Relaxed structures from a DFT study of Zn(C2H5) adsorbed on Ru(0001)

They can include metastable forms and reference structures, such as a clean host or a free molecule. Learned potentials proposed many of the starting structures, and made any amorphous part.

A slab (C2H5Ru64Zn), relaxed in rev-vdW-DF2 with the first 32 atoms held:
72
Lattice="10.8425 0 0 -5.4212 9.3898 0 0 0 25" pbc="T T F"
Ru 0 1.565 6
Ru 2.711 1.565 6
Ru 5.421 1.565 6
Ru 8.132 1.565 6
Ru -1.355 3.912 6
Ru 1.355 3.912 6
Ru 4.066 3.912 6
Ru 6.777 3.912 6
Ru -2.711 6.26 6
Ru 0 6.26 6
Ru 2.711 6.26 6
Ru 5.421 6.26 6
Ru -4.066 8.607 6
Ru -1.355 8.607 6
Ru 1.355 8.607 6
Ru 4.066 8.607 6
Ru 1.355 0.783 8.138
Ru 4.066 0.783 8.138
Ru 6.777 0.783 8.138
Ru 9.487 0.783 8.138
Ru 0 3.13 8.138
Ru 2.711 3.13 8.138
Ru 5.421 3.13 8.138
Ru 8.132 3.13 8.138
Ru -1.355 5.477 8.138
Ru 1.355 5.477 8.138
Ru 4.066 5.477 8.138
Ru 6.777 5.477 8.138
Ru -2.711 7.825 8.138
Ru 0 7.825 8.138
Ru 2.711 7.825 8.138
Ru 5.421 7.825 8.138
Ru 0.004 1.561 10.274
Ru 2.72 1.564 10.262
Ru 5.428 1.562 10.27
Ru 8.135 1.563 10.259
Ru -1.353 3.91 10.261
Ru 1.366 3.909 10.262
Ru 4.074 3.91 10.275
Ru 6.782 3.91 10.275
Ru -2.705 6.255 10.269
Ru 0.006 6.257 10.269
Ru 2.718 6.256 10.269
Ru 5.428 6.254 10.275
Ru -4.061 8.601 10.262
Ru -1.348 8.604 10.269
Ru 1.361 8.604 10.269
Ru 4.073 8.601 10.26
Ru 1.375 0.768 12.337
Ru 4.062 0.781 12.332
Ru 6.787 0.783 12.332
Ru 9.474 0.773 12.344
Ru 2.712 3.127 12.337
Ru 5.423 3.126 12.335
Ru 8.138 3.126 12.337
Ru 0 3.151 12.336
Ru -1.351 5.471 12.331
Ru 1.355 5.47 12.332
Ru 4.066 5.476 12.335
Ru 6.782 5.478 12.335
Ru -2.711 7.829 12.33
Ru 0.001 7.824 12.33
Ru 2.719 7.83 12.331
Ru 5.424 7.826 12.337
Zn -0.025 1.548 14.508
H 1.753 3.495 16.118
H 2.557 1.916 16.184
C 0.381 1.812 16.424
C 1.729 2.507 16.605
H -0.449 2.403 16.842
H 0.361 0.817 16.895
H 1.954 2.667 17.674

A slab (C2H5Ru64Zn), relaxed in rev-vdW-DF2 with the first 32 atoms held:
72
Lattice="10.8425 0 0 -5.4212 9.3898 0 0 0 25" pbc="T T F"
Ru 0 1.565 6
Ru 2.711 1.565 6
Ru 5.421 1.565 6
Ru 8.132 1.565 6
Ru -1.355 3.912 6
Ru 1.355 3.912 6
Ru 4.066 3.912 6
Ru 6.777 3.912 6
Ru -2.711 6.26 6
Ru 0 6.26 6
Ru 2.711 6.26 6
Ru 5.421 6.26 6
Ru -4.066 8.607 6
Ru -1.355 8.607 6
Ru 1.355 8.607 6
Ru 4.066 8.607 6
Ru 1.355 0.783 8.138
Ru 4.066 0.783 8.138
Ru 6.777 0.783 8.138
Ru 9.487 0.783 8.138
Ru 0 3.13 8.138
Ru 2.711 3.13 8.138
Ru 5.421 3.13 8.138
Ru 8.132 3.13 8.138
Ru -1.355 5.477 8.138
Ru 1.355 5.477 8.138
Ru 4.066 5.477 8.138
Ru 6.777 5.477 8.138
Ru -2.711 7.825 8.138
Ru 0 7.825 8.138
Ru 2.711 7.825 8.138
Ru 5.421 7.825 8.138
Ru 0.006 1.561 10.27
Ru 2.717 1.557 10.258
Ru 5.428 1.559 10.269
Ru 8.138 1.562 10.269
Ru -1.351 3.909 10.268
Ru 1.363 3.909 10.266
Ru 4.07 3.909 10.266
Ru 6.786 3.909 10.269
Ru -2.704 6.257 10.274
Ru 0.002 6.26 10.261
Ru 2.717 6.257 10.265
Ru 5.432 6.259 10.262
Ru -4.059 8.603 10.272
Ru -1.349 8.602 10.274
Ru 1.361 8.605 10.268
Ru 4.073 8.605 10.269
Ru 1.359 0.786 12.333
Ru 4.067 0.788 12.332
Ru 6.779 0.782 12.332
Ru 9.489 0.781 12.331
Ru 0.008 3.133 12.335
Ru 2.714 3.122 12.345
Ru 5.42 3.131 12.334
Ru 8.134 3.128 12.332
Ru -1.349 5.473 12.333
Ru 1.344 5.479 12.338
Ru 4.084 5.481 12.337
Ru 6.775 5.474 12.333
Ru -2.708 7.823 12.335
Ru 0.007 7.822 12.333
Ru 2.712 7.82 12.334
Ru 5.421 7.821 12.333
Zn 2.715 4.671 14.524
H 2.112 7.234 16.136
H 3.872 7.03 16.155
C 2.761 5.161 16.436
C 2.934 6.67 16.605
H 3.59 4.598 16.892
H 1.821 4.801 16.881
H 2.955 6.954 17.671

A slab (C2H5Ru64Zn), relaxed in rev-vdW-DF2 with the first 32 atoms held:
72
Lattice="10.8425 0 0 -5.4212 9.3898 0 0 0 25" pbc="T T F"
Ru 0 1.565 6
Ru 2.711 1.565 6
Ru 5.421 1.565 6
Ru 8.132 1.565 6
Ru -1.355 3.912 6
Ru 1.355 3.912 6
Ru 4.066 3.912 6
Ru 6.777 3.912 6
Ru -2.711 6.26 6
Ru 0 6.26 6
Ru 2.711 6.26 6
Ru 5.421 6.26 6
Ru -4.066 8.607 6
Ru -1.355 8.607 6
Ru 1.355 8.607 6
Ru 4.066 8.607 6
Ru 1.355 0.783 8.138
Ru 4.066 0.783 8.138
Ru 6.777 0.783 8.138
Ru 9.487 0.783 8.138
Ru 0 3.13 8.138
Ru 2.711 3.13 8.138
Ru 5.421 3.13 8.138
Ru 8.132 3.13 8.138
Ru -1.355 5.477 8.138
Ru 1.355 5.477 8.138
Ru 4.066 5.477 8.138
Ru 6.777 5.477 8.138
Ru -2.711 7.825 8.138
Ru 0 7.825 8.138
Ru 2.711 7.825 8.138
Ru 5.421 7.825 8.138
Ru 0.007 1.557 10.261
Ru 2.718 1.559 10.269
Ru 5.427 1.562 10.269
Ru 8.138 1.561 10.269
Ru -1.348 3.91 10.266
Ru 1.36 3.909 10.265
Ru 4.075 3.909 10.269
Ru 6.781 3.909 10.268
Ru -2.709 6.259 10.258
Ru 0.006 6.256 10.266
Ru 2.721 6.258 10.262
Ru 5.428 6.257 10.274
Ru -4.06 8.603 10.274
Ru -1.35 8.605 10.268
Ru 1.362 8.605 10.269
Ru 4.073 8.603 10.272
Ru 1.358 0.786 12.333
Ru 4.068 0.782 12.332
Ru 6.779 0.781 12.331
Ru 9.491 0.785 12.333
Ru 0.001 3.117 12.341
Ru 2.711 3.13 12.333
Ru 5.422 3.129 12.332
Ru 8.14 3.133 12.335
Ru -1.36 5.479 12.343
Ru 1.37 5.484 12.337
Ru 4.065 5.474 12.333
Ru 6.784 5.473 12.333
Ru -2.702 7.821 12.332
Ru 0.001 7.818 12.334
Ru 2.711 7.821 12.333
Ru 5.424 7.824 12.335
Zn -0.019 4.695 14.528
H 2.4 4.081 16.379
H 2.179 5.84 16.413
C 0.302 4.709 16.476
C 1.784 4.889 16.803
H -0.093 3.758 16.866
H -0.313 5.524 16.89
H 1.954 4.889 17.894

A slab (C2H5Ru64Zn), relaxed in rev-vdW-DF2 with the first 32 atoms held:
72
Lattice="10.8425 0 0 -5.4212 9.3898 0 0 0 25" pbc="T T F"
Ru 0 1.565 6
Ru 2.711 1.565 6
Ru 5.421 1.565 6
Ru 8.132 1.565 6
Ru -1.355 3.912 6
Ru 1.355 3.912 6
Ru 4.066 3.912 6
Ru 6.777 3.912 6
Ru -2.711 6.26 6
Ru 0 6.26 6
Ru 2.711 6.26 6
Ru 5.421 6.26 6
Ru -4.066 8.607 6
Ru -1.355 8.607 6
Ru 1.355 8.607 6
Ru 4.066 8.607 6
Ru 1.355 0.783 8.138
Ru 4.066 0.783 8.138
Ru 6.777 0.783 8.138
Ru 9.487 0.783 8.138
Ru 0 3.13 8.138
Ru 2.711 3.13 8.138
Ru 5.421 3.13 8.138
Ru 8.132 3.13 8.138
Ru -1.355 5.477 8.138
Ru 1.355 5.477 8.138
Ru 4.066 5.477 8.138
Ru 6.777 5.477 8.138
Ru -2.711 7.825 8.138
Ru 0 7.825 8.138
Ru 2.711 7.825 8.138
Ru 5.421 7.825 8.138
Ru 0.004 1.561 10.268
Ru 2.719 1.561 10.266
Ru 5.425 1.562 10.266
Ru 8.141 1.562 10.269
Ru -1.348 3.91 10.274
Ru 1.358 3.912 10.261
Ru 4.072 3.909 10.265
Ru 6.787 3.911 10.262
Ru -2.703 6.255 10.272
Ru 0.006 6.255 10.274
Ru 2.716 6.258 10.268
Ru 5.428 6.257 10.269
Ru -4.06 8.603 10.27
Ru -1.349 8.599 10.258
Ru 1.362 8.602 10.269
Ru 4.072 8.604 10.269
Ru 1.363 0.785 12.335
Ru 4.069 0.774 12.344
Ru 6.775 0.783 12.334
Ru 9.489 0.781 12.332
Ru 0.007 3.125 12.333
Ru 2.701 3.132 12.339
Ru 5.438 3.133 12.338
Ru 8.13 3.127 12.333
Ru -1.353 5.476 12.335
Ru 1.363 5.474 12.333
Ru 4.067 5.472 12.334
Ru 6.777 5.474 12.333
Ru -2.707 7.829 12.333
Ru 0.001 7.83 12.332
Ru 2.713 7.824 12.332
Ru 5.423 7.823 12.331
Zn 4.064 2.319 14.525
H 3.664 4.869 16.229
H 5.399 4.509 16.274
C 4.121 2.737 16.454
C 4.422 4.216 16.689
H 4.888 2.084 16.9
H 3.144 2.444 16.87
H 4.442 4.453 17.767

A slab (C2H5Ru64Zn), relaxed in rev-vdW-DF2 with the first 32 atoms held:
72
Lattice="10.8425 0 0 -5.4212 9.3898 0 0 0 25" pbc="T T F"
Ru 0 1.565 6
Ru 2.711 1.565 6
Ru 5.421 1.565 6
Ru 8.132 1.565 6
Ru -1.355 3.912 6
Ru 1.355 3.912 6
Ru 4.066 3.912 6
Ru 6.777 3.912 6
Ru -2.711 6.26 6
Ru 0 6.26 6
Ru 2.711 6.26 6
Ru 5.421 6.26 6
Ru -4.066 8.607 6
Ru -1.355 8.607 6
Ru 1.355 8.607 6
Ru 4.066 8.607 6
Ru 1.355 0.783 8.138
Ru 4.066 0.783 8.138
Ru 6.777 0.783 8.138
Ru 9.487 0.783 8.138
Ru 0 3.13 8.138
Ru 2.711 3.13 8.138
Ru 5.421 3.13 8.138
Ru 8.132 3.13 8.138
Ru -1.355 5.477 8.138
Ru 1.355 5.477 8.138
Ru 4.066 5.477 8.138
Ru 6.777 5.477 8.138
Ru -2.711 7.825 8.138
Ru 0 7.825 8.138
Ru 2.711 7.825 8.138
Ru 5.421 7.825 8.138
Ru 0.008 1.562 10.275
Ru 2.716 1.563 10.276
Ru 5.424 1.563 10.261
Ru 8.143 1.562 10.262
Ru -1.348 3.908 10.269
Ru 1.362 3.906 10.275
Ru 4.072 3.908 10.269
Ru 6.783 3.909 10.269
Ru -2.704 6.256 10.269
Ru 0.008 6.253 10.261
Ru 2.716 6.253 10.262
Ru 5.429 6.256 10.268
Ru -4.059 8.604 10.27
Ru -1.352 8.605 10.259
Ru 1.36 8.603 10.274
Ru 4.076 8.607 10.262
Ru 1.357 0.778 12.335
Ru 4.073 0.778 12.337
Ru 6.777 0.803 12.336
Ru 9.489 0.779 12.337
Ru 0 3.129 12.335
Ru 2.716 3.13 12.335
Ru 5.426 3.123 12.331
Ru 8.132 3.122 12.332
Ru -1.347 5.482 12.331
Ru 1.358 5.479 12.337
Ru 4.066 5.481 12.33
Ru 6.778 5.477 12.33
Ru -2.7 7.825 12.332
Ru -0.012 7.815 12.343
Ru 2.731 7.811 12.337
Ru 5.417 7.823 12.332
Zn 1.337 8.58 14.507
H 9.184 0.22 16.121
H 7.972 1.513 16.159
C 1.712 8.895 16.422
C 8.243 0.54 16.597
H 1.984 7.92 16.855
H 0.767 9.22 16.882
H 8.463 0.713 17.665
